Relaxed crystal structures

FeCrO3 (R32), relaxed in r2SCAN+U:
{"group": "R32", "cell": {"a": 5.014, "c": 13.709}, "sites": [["Fe", "6c", 0, 0, 0.1021], ["Cr", "6c", 0, 0, 0.4005], ["O", "9d", 0.3111, 0, 0], ["O", "9e", 0.6979, 0, 0.5]]}

NiCrO3 (R32), relaxed in r2SCAN+U:
{"group": "R32", "cell": {"a": 4.948, "c": 13.469}, "sites": [["Ni", "6c", 0, 0, 0.1009], ["Cr", "6c", 0, 0, 0.3998], ["O", "9d", 0.3211, 0, 0], ["O", "9e", 0.7086, 0, 0.5]]}

Cr3MoO6 (R-3), relaxed in r2SCAN+U:
{"group": "R-3", "cell": {"a": 5.021, "c": 28.16}, "sites": [["Mo", "6c", 0, 0, 0.3268], ["Cr", "6c", 0, 0, 0.0804], ["Cr", "6c", 0, 0, 0.1738], ["Cr", "6c", 0, 0, 0.4265], ["O", "18f", 0.6936, 0.0001, 0.1267], ["O", "18f", 0.3129, 0.0112, 0.3795]]}

Cr3WO6 (R-3), relaxed in r2SCAN+U:
{"group": "R-3", "cell": {"a": 4.984, "c": 28.524}, "sites": [["W", "6c", 0, 0, 0.3281], ["Cr", "6c", 0, 0, 0.0812], ["Cr", "6c", 0, 0, 0.1735], ["Cr", "6c", 0, 0, 0.4267], ["O", "18f", 0.6925, -0.0003, 0.1269], ["O", "18f", 0.3141, 0.0083, 0.3801]]}

Cr3WO6 (R-3), relaxed in r2SCAN+U:
{"group": "R-3", "cell": {"a": 5.124, "c": 27.613}, "sites": [["W", "6c", 0, 0, 0.3236], ["Cr", "6c", 0, 0, 0.0784], ["Cr", "6c", 0, 0, 0.1751], ["Cr", "6c", 0, 0, 0.4279], ["O", "18f", 0.7005, 0.002, 0.1264], ["O", "18f", 0.3038, 0.0123, 0.3784]]}
